Relaxed surfaces of TiFe2Si (Fm-3m)

Miller indices refer to the conventional cell with roughly a = 5.6 Å. A slab's termination, or an adsorbate's site, needn't be the most stable one. Unless it was free, the lattice is the bulk crystal's, which may come from another functional.

A (110) slab (14 Fe, 7 Si and 7 Ti atoms), relaxed in r2SCAN+rVV10:
28
Lattice="3.9829 0 0 0 5.6327 0 0 0 26.6487" pbc="T T F"
Ti 0 2.816 7.264
Si 0 0 7.363
Fe 1.991 1.323 7.434
Fe 1.991 4.309 7.434
Fe 0 1.435 9.328
Si 1.991 2.816 9.304
Fe 0 4.198 9.328
Ti 1.991 0 9.362
Si 0 0 11.337
Fe 1.991 1.412 11.338
Ti 0 2.816 11.325
Fe 1.991 4.22 11.338
Ti 1.991 0 13.324
Fe 0 1.409 13.324
Si 1.991 2.816 13.324
Fe 0 4.224 13.324
Si 0 0 15.312
Fe 1.991 1.412 15.311
Ti 0 2.816 15.323
Fe 1.991 4.22 15.311
Ti 1.991 0 17.287
Fe 0 1.435 17.32
Si 1.991 2.816 17.345
Fe 0 4.198 17.32
Fe 1.991 1.323 19.214
Fe 1.991 4.309 19.214
Si 0 0 19.286
Ti 0 2.816 19.385

A (331) slab (32 Fe, 16 Si and 16 Ti atoms), relaxed in r2SCAN+rVV10:
64
Lattice="3.9829 0 0 0 17.3611 0 0 0 25.0378" pbc="T T F"
Ti 0 2.675 7.436
Fe 0 9.943 7.84
Fe 1.991 1.269 7.855
Si 0 17.342 7.994
Si 1.991 8.675 8.082
Fe 0 7.374 8.38
Fe 1.991 16.119 8.385
Ti 1.991 5.882 8.524
Ti 0 14.633 8.548
Fe 0 4.538 8.999
Fe 1.991 13.187 9.031
Si 1.991 3.221 9.241
Si 0 11.856 9.303
Fe 0 1.851 9.615
Fe 1.991 10.555 9.576
Ti 0 9.15 9.95
Ti 1.991 0.458 9.993
Fe 1.991 7.732 10.258
Fe 0 16.412 10.263
Si 0 6.393 10.542
Si 1.991 15.065 10.536
Fe 1.991 5.043 10.862
Fe 0 13.726 10.865
Ti 0 3.663 11.223
Ti 1.991 12.346 11.218
Fe 1.991 2.295 11.558
Fe 0 10.978 11.562
Si 0 0.905 11.9
Si 1.991 9.593 11.865
Fe 0 8.219 12.207
Fe 1.991 16.893 12.218
Ti 1.991 6.855 12.516
Ti 0 15.531 12.521
Fe 0 5.494 12.82
Fe 1.991 14.168 12.831
Si 1.991 4.12 13.137
Si 0 12.794 13.173
Fe 0 2.73 13.48
Fe 1.991 11.408 13.476
Ti 1.991 1.363 13.815
Ti 0 10.04 13.82
Fe 1.991 8.661 14.173
Fe 0 17.344 14.176
Si 0 7.322 14.502
Si 1.991 15.994 14.495
Fe 1.991 5.974 14.774
Fe 0 14.655 14.779
Ti 0 4.567 15.045
Ti 1.991 13.237 15.088
Fe 1.991 3.175 15.423
Fe 0 11.831 15.462
Si 1.991 10.531 15.735
Si 0 1.804 15.797
Fe 1.991 0.488 16.039
Fe 0 9.2 16.007
Ti 1.991 7.754 16.49
Ti 0 16.505 16.514
Fe 0 6.268 16.653
Fe 1.991 15.013 16.658
Si 1.991 5.045 17.044
Si 0 13.711 16.956
Fe 0 3.757 17.183
Fe 1.991 12.443 17.198
Ti 1.991 2.351 17.602

A (111) slab (10 Fe, 5 Si and 5 Ti atoms), relaxed in r2SCAN+rVV10 with the first 8 atoms held:
20
Lattice="3.9829 0 0 -1.9915 3.4493 0 0 0 30.1471" pbc="T T F"
Si 0 2.3 12.228
Fe 1.991 1.15 13.041
Ti 0 0 13.854
Fe 0 2.3 14.667
Si 1.991 1.15 15.48
Fe 0 0 16.293
Ti 0 2.3 17.106
Fe 1.991 1.15 17.919
Ti 0 2.3 7.391
Fe 1.991 1.15 8.246
Si 0 0 8.912
Fe 0 2.3 9.75
Ti 1.991 1.15 10.603
Fe 0 0 11.409
Si 0 0 18.744
Fe 0 2.3 19.535
Ti 1.991 1.15 20.381
Fe 0 0 21.213
Si 0 2.3 21.929
Fe 1.991 1.15 22.63

A (210) slab (36 Fe, 18 Si and 18 Ti atoms), relaxed in r2SCAN+rVV10:
72
Lattice="5.6327 0 0 0 12.5951 0 0 0 26.0356" pbc="T T F"
Ti 2.816 3.748 7.38
Si 0 3.663 7.493
Fe 1.376 1.929 8.074
Fe 4.257 1.929 8.074
Fe 1.506 8.259 8.157
Fe 4.127 8.259 8.157
Ti 0 6.423 8.443
Ti 2.816 12.506 8.527
Si 0 0.02 8.595
Si 2.816 6.36 8.654
Fe 1.429 4.457 9.2
Fe 4.204 4.457 9.2
Fe 1.287 10.682 9.241
Fe 4.346 10.682 9.241
Ti 0 2.524 9.906
Si 2.816 2.513 9.853
Si 0 8.795 9.899
Ti 2.816 8.863 9.901
Fe 1.432 0.614 10.473
Fe 4.201 0.614 10.473
Fe 1.385 6.917 10.487
Fe 4.247 6.917 10.487
Si 0 5.048 11.117
Ti 2.816 5.047 11.124
Ti 0 11.337 11.122
Si 2.816 11.329 11.081
Fe 1.414 3.157 11.755
Fe 4.219 3.157 11.755
Fe 1.406 9.445 11.79
Fe 4.227 9.445 11.79
Si 0 1.246 12.381
Ti 2.816 1.248 12.374
Ti 0 7.557 12.396
Si 2.816 7.558 12.391
Fe 1.408 5.668 13.018
Fe 4.225 5.668 13.018
Fe 1.415 11.965 13.018
Fe 4.217 11.965 13.018
Ti 0 3.778 13.64
Si 2.816 3.778 13.644
Si 0 10.09 13.654
Ti 2.816 10.088 13.661
Fe 1.406 1.891 14.246
Fe 4.227 1.891 14.246
Fe 1.414 8.178 14.281
Fe 4.219 8.178 14.281
Ti 0 -0.001 14.913
Si 0 6.288 14.918
Ti 2.816 6.289 14.911
Si 2.816 0.007 14.954
Fe 1.385 4.419 15.548
Fe 4.247 4.419 15.548
Fe 1.432 10.721 15.562
Fe 4.201 10.721 15.562
Si 0 2.541 16.136
Ti 2.816 2.472 16.134
Ti 0 8.812 16.129
Si 2.816 8.823 16.182
Fe 1.287 0.654 16.795
Fe 4.346 0.654 16.795
Fe 1.429 6.879 16.836
Fe 4.204 6.879 16.836
Si 2.816 4.975 17.382
Si 0 11.316 17.441
Ti 2.816 11.425 17.509
Ti 0 4.913 17.593
Fe 1.506 3.077 17.879
Fe 4.127 3.077 17.879
Fe 1.376 9.406 17.962
Fe 4.257 9.406 17.962
Si 0 7.672 18.543
Ti 2.816 7.588 18.656

A (111) slab (20 Fe, 10 Si and 10 Ti atoms), relaxed in r2SCAN+rVV10:
40
Lattice="3.9829 0 0 0 6.8986 0 0 0 30.9601" pbc="T T F"
Ti 0 2.323 7.452
Fe 1.991 1.147 8.283
Fe 0 4.546 8.293
Si 1.991 3.463 8.95
Si 0 0.002 8.984
Fe 1.991 5.772 9.72
Fe 0 2.294 9.784
Ti 1.991 1.147 10.608
Ti 0 4.602 10.581
Fe 0 0.006 11.418
Fe 1.991 3.444 11.416
Si 0 2.306 12.242
Si 1.991 5.742 12.207
Fe 1.991 1.148 13.046
Fe 0 4.601 13.038
Ti 1.991 3.453 13.855
Ti 0 6.895 13.852
Fe 0 2.3 14.668
Fe 1.991 5.749 14.666
Si 1.991 1.15 15.48
Si 0 4.599 15.48
Fe 0 0 16.292
Fe 1.991 3.45 16.294
Ti 0 2.303 17.109
Ti 1.991 5.745 17.105
Fe 1.991 1.152 17.914
Fe 0 4.597 17.922
Si 0 6.892 18.718
Si 1.991 3.456 18.754
Fe 0 2.294 19.543
Fe 1.991 5.754 19.544
Ti 1.991 1.153 20.352
Ti 0 4.596 20.379
Fe 0 0.005 21.176
Fe 1.991 3.427 21.24
Si 0 2.298 21.976
Si 1.991 5.735 22.011
Fe 1.991 1.152 22.677
Fe 0 4.652 22.667
Ti 0 6.875 23.508

A (110) slab (20 Fe, 10 Si and 10 Ti atoms), relaxed in r2SCAN+rVV10 with the first 16 atoms held:
40
Lattice="3.9829 0 0 0 5.6327 0 0 0 32.6231" pbc="T T F"
Ti 1.991 0 13.324
Fe 0 1.408 13.324
Si 1.991 2.816 13.324
Fe 0 4.225 13.324
Si 0 0 15.316
Fe 1.991 1.408 15.316
Ti 0 2.816 15.316
Fe 1.991 4.225 15.316
Ti 1.991 0 17.307
Fe 0 1.408 17.307
Si 1.991 2.816 17.307
Fe 0 4.225 17.307
Si 0 0 19.299
Fe 1.991 1.408 19.299
Ti 0 2.816 19.299
Fe 1.991 4.225 19.299
Ti 0 2.816 7.264
Si 0 0 7.363
Fe 1.991 1.323 7.434
Fe 1.991 4.309 7.434
Fe 0 1.435 9.328
Si 1.991 2.816 9.304
Fe 0 4.198 9.328
Ti 1.991 0 9.362
Si 0 0 11.337
Fe 1.991 1.412 11.338
Ti 0 2.816 11.325
Fe 1.991 4.22 11.338
Ti 1.991 0 21.298
Fe 0 1.404 21.285
Si 1.991 2.816 21.287
Fe 0 4.229 21.285
Si 0 0 23.319
Fe 1.991 1.381 23.295
Ti 0 2.816 23.261
Fe 1.991 4.251 23.295
Fe 0 1.493 25.189
Fe 0 4.14 25.189
Si 1.991 2.816 25.26
Ti 1.991 0 25.359
